Relaxed structures: YScO3/Y0.5Bi0.5ScO3 on Y0.5Bi0.5ScO3(001)

Each layer is strained to the substrate's lattice, and an alloy is one ordered cell. In a superlattice, the layers' middles were held while the interfaces relaxed.

Bulk YScO3, strained in its (001) plane, started from a⁻a⁻c⁺ tilts (YScO3), relaxed in r2SCAN:
{"group": "Pnma", "cell": {"a": 5.636, "b": 7.824, "c": 5.636}, "sites": [["O", "4c", 0.0573, 0.25, 0.1285], ["O", "8d", 0.1916, 0.0654, 0.6928], ["Sc", "4a", 0, 0, 0], ["Y", "4c", 0.0556, 0.75, 0.4873]]}

Bulk YScO3, strained in its (001) plane, started from a⁻a⁻c⁻ tilts (YScO3), relaxed in r2SCAN:
{"group": "C2/c", "cell": {"a": 9.644, "b": 5.636, "c": 5.636, "beta": 125.23}, "sites": [["O", "4e", 0, 0.1441, 0.25], ["O", "8f", 0.2004, 0.4348, 0.1359], ["Sc", "4d", 0.25, 0.25, 0.5], ["Y", "4e", 0, 0.2425, 0.75]]}

A superlattice of the two layers (6 Bi, 72 O, 24 Sc and 18 Y atoms), relaxed in r2SCAN:
120
Lattice="5.636 0 0 0 5.636 0 0 0 47.3302" pbc="T T T"
Sc 5.61 0.032 0.006
O 3.77 0.984 0.437
O 4.52 3.9 0.49
O 0.691 0.145 1.992
Bi 5.573 2.636 1.966
O 2.159 3.121 1.99
Y 2.864 5.333 2.025
O 4.509 3.939 3.443
O 3.837 1.042 3.535
Sc 5.627 0.006 3.983
Sc 2.819 2.808 3.988
O 1.769 4.571 4.448
O 1.125 1.688 4.516
Y 2.754 0.29 5.968
O 3.472 2.516 5.974
Bi 0.085 3.038 5.975
O 4.925 5.46 5.974
O 1.124 1.694 7.438
O 1.774 4.576 7.493
Sc 0 0 7.965
Sc 2.818 2.818 7.965
O 3.862 1.06 8.436
O 4.512 3.942 8.492
O 0.71 0.172 9.956
Bi 5.556 2.599 9.956
O 2.164 3.122 9.956
Y 2.88 5.345 9.956
O 4.512 3.942 11.42
O 3.862 1.06 11.475
Sc 0 0 11.947
Sc 2.818 2.818 11.947
O 1.774 4.576 12.419
O 1.124 1.694 12.474
Y 2.756 0.291 13.938
O 3.472 2.514 13.938
Bi 0.08 3.037 13.938
O 4.926 5.464 13.938
O 1.125 1.694 15.399
O 1.775 4.576 15.455
Sc 0.002 0 15.926
Sc 2.817 2.819 15.926
O 3.866 1.064 16.403
O 4.514 3.941 16.448
O 0.712 0.176 17.913
Bi 5.549 2.598 17.911
O 2.164 3.121 17.912
Y 2.882 5.346 17.921
O 3.869 1.067 19.437
O 4.51 3.95 19.367
Sc 2.815 2.829 19.894
Sc 0.011 5.631 19.899
O 1.801 4.596 20.346
O 1.127 1.698 20.438
Y 2.774 0.305 21.854
O 3.479 2.517 21.889
Bi 0.06 3.003 21.914
O 4.945 5.491 21.887
O 1.116 1.736 23.388
O 1.868 4.652 23.44
Sc 2.846 2.841 23.902
Sc 0.025 5.605 23.869
O 3.978 1.138 24.403
O 4.562 3.926 24.412
O 0.736 0.321 25.826
O 2.1 3.141 25.823
Y 2.897 5.341 25.794
Y 5.562 2.486 25.85
O 3.908 1.083 27.265
O 4.552 3.896 27.278
Sc 2.819 2.826 27.78
Sc 0.001 5.63 27.779
O 1.08 1.743 28.277
O 1.726 4.552 28.298
Y 2.748 0.313 29.731
O 3.541 2.494 29.731
Y 0.071 3.132 29.73
O 4.91 5.314 29.732
O 1.086 1.738 31.171
O 1.732 4.556 31.171
Sc 0 0 31.683
Sc 2.818 2.818 31.683
O 3.904 1.08 32.194
O 4.55 3.898 32.194
O 0.724 0.323 33.639
Y 5.564 2.505 33.639
O 2.094 3.141 33.639
Y 2.89 5.323 33.639
O 3.904 1.08 35.083
O 4.55 3.898 35.083
Sc 0 0 35.595
Sc 2.818 2.818 35.595
O 1.086 1.738 36.106
O 1.732 4.556 36.106
Y 2.746 0.313 37.551
O 3.542 2.495 37.551
Y 0.072 3.131 37.551
O 4.912 5.313 37.551
O 1.084 1.74 38.996
O 1.73 4.556 38.995
Sc 5.635 0 39.506
Sc 2.817 2.818 39.506
O 3.901 1.078 40.012
O 4.547 3.899 40.023
O 0.725 0.322 41.461
Y 5.565 2.505 41.465
O 2.096 3.142 41.463
Y 2.889 5.323 41.461
O 3.913 1.087 42.893
O 4.556 3.895 42.92
Sc 5.635 0.006 43.418
Sc 2.819 2.811 43.417
O 1.085 1.74 43.922
O 1.728 4.553 43.935
Y 2.736 0.295 45.409
O 3.537 2.495 45.378
Y 0.077 3.151 45.35
O 4.9 5.315 45.376
O 1.077 1.708 46.789
O 1.658 4.496 46.8
Sc 2.791 2.796 47.303
